Relaxed structures: Fm-3m BaO(100) on Pnma Sb2Se3(100)

3 cells of BaO(100) on 1 of Sb2Se3(100), with [011] along [010]; the film is strained by +2.3% and −0.6% in the plane and −0.4% along its normal. The learned potential PET-MAD placed the film on the substrate, for up to three pairs of terminations. DFT then relaxed up to 6 Å on each side of the interface, with the rest of the substrate held and the rest of the film rigid, and the same atoms of each slab alone.

The interface (21 Ba, 21 O, 16 Sb and 24 Se atoms), relaxed in r2SCAN+rVV10:
82
Lattice="3.9915 0 0 0 11.6356 0 0 0 56" pbc="T T F"
Se 0.994 2.22 6.758
Sb 2.986 0.526 7.631
Se 2.988 5.281 7.576
Sb 0.992 4.043 8.82
Se 0.998 10.084 8.755
Sb 2.988 7.879 9.737
Se 2.992 1.492 10.009
Se 0.994 6.416 10.84
Sb 0.993 11.212 11.083
Se 2.994 9.385 11.908
Se 0.998 3.567 12.862
Sb 2.994 5.378 13.642
Se 2.994 0.633 13.854
Se 0.998 7.304 14.743
Sb 0.998 1.996 15.024
Sb 2.994 9.64 15.743
Se 2.994 4.331 16.024
Se 0.998 11.002 16.913
Sb 0.998 6.258 17.125
Se 2.994 8.068 17.905
Se 0.998 2.251 18.859
Sb 2.994 0.44 19.638
Se 2.994 5.184 19.85
Se 0.998 10.149 20.74
Sb 0.998 3.822 21.02
Sb 2.994 7.814 21.74
Se 2.994 1.487 22.02
Se 0.998 6.451 22.91
Sb 0.998 11.196 23.122
Se 2.994 9.385 23.901
Se 0.94 3.603 24.871
Sb 2.931 5.433 25.672
Se 2.941 0.649 25.875
Se 0.942 7.316 26.794
Sb 0.948 2.033 27.005
Sb 2.932 9.779 27.899
Se 2.935 4.336 28.038
Se 0.935 11.069 29.133
Sb 0.964 6.266 29.155
Se 2.929 8.042 29.941
Ba 0.821 0.633 32.694
Ba 0.809 4.487 32.732
O 2.791 6.409 32.828
Ba 0.868 8.466 32.764
O 2.808 2.564 32.87
O 2.821 10.347 32.934
O 0.825 0.647 35.393
Ba 2.814 2.568 35.445
O 0.821 4.527 35.367
Ba 2.825 6.461 35.437
O 0.831 8.385 35.403
Ba 2.83 10.361 35.478
Ba 0.825 0.64 38.209
O 2.821 2.58 38.209
Ba 0.825 4.519 38.209
O 2.821 6.458 38.209
Ba 0.825 8.398 38.209
O 2.821 10.337 38.209
O 0.825 0.64 40.957
Ba 2.821 2.58 40.957
O 0.825 4.519 40.957
Ba 2.821 6.458 40.957
O 0.825 8.398 40.957
Ba 2.821 10.337 40.957
Ba 0.825 0.64 43.705
O 2.821 2.58 43.705
Ba 0.825 4.519 43.705
O 2.821 6.458 43.705
Ba 0.825 8.398 43.705
O 2.821 10.337 43.705
O 0.815 0.645 46.528
Ba 2.824 2.585 46.47
O 0.815 4.524 46.528
Ba 2.824 6.463 46.47
O 0.815 8.403 46.528
Ba 2.824 10.342 46.47
O 2.815 2.571 49.047
O 2.815 6.45 49.047
O 2.815 10.329 49.047
Ba 0.824 0.64 49.178
Ba 0.824 4.519 49.178
Ba 0.824 8.397 49.178

The strained slab of Fm-3m BaO(100) alone (21 Ba and 21 O atoms), relaxed in r2SCAN+rVV10:
42
Lattice="3.9915 0 0 0 11.6356 0 0 0 30.24" pbc="T T F"
Ba 0.813 0.628 6.906
Ba 0.816 4.507 6.907
Ba 0.802 8.386 6.906
O 2.791 2.571 7.037
O 2.798 6.449 7.037
O 2.801 10.329 7.036
O 0.815 0.631 9.536
O 0.815 4.509 9.536
O 0.814 8.388 9.537
Ba 2.813 2.574 9.613
Ba 2.809 6.453 9.613
Ba 2.806 10.331 9.614
Ba 0.82 0.632 12.376
O 2.815 2.572 12.376
Ba 0.82 4.511 12.376
O 2.815 6.45 12.376
Ba 0.82 8.389 12.376
O 2.815 10.329 12.376
O 0.82 0.632 15.124
Ba 2.815 2.572 15.124
O 0.82 4.511 15.124
Ba 2.815 6.45 15.124
O 0.82 8.389 15.124
Ba 2.815 10.329 15.124
Ba 0.82 0.632 17.872
O 2.815 2.572 17.872
Ba 0.82 4.511 17.872
O 2.815 6.45 17.872
Ba 0.82 8.389 17.872
O 2.815 10.329 17.872
Ba 2.818 2.577 20.637
Ba 2.818 6.455 20.637
Ba 2.818 10.334 20.637
O 0.809 0.637 20.695
O 0.809 4.516 20.695
O 0.809 8.394 20.695
O 2.809 2.563 23.214
O 2.809 6.442 23.214
O 2.809 10.32 23.214
Ba 0.818 0.632 23.345
Ba 0.818 4.51 23.345
Ba 0.818 8.389 23.345
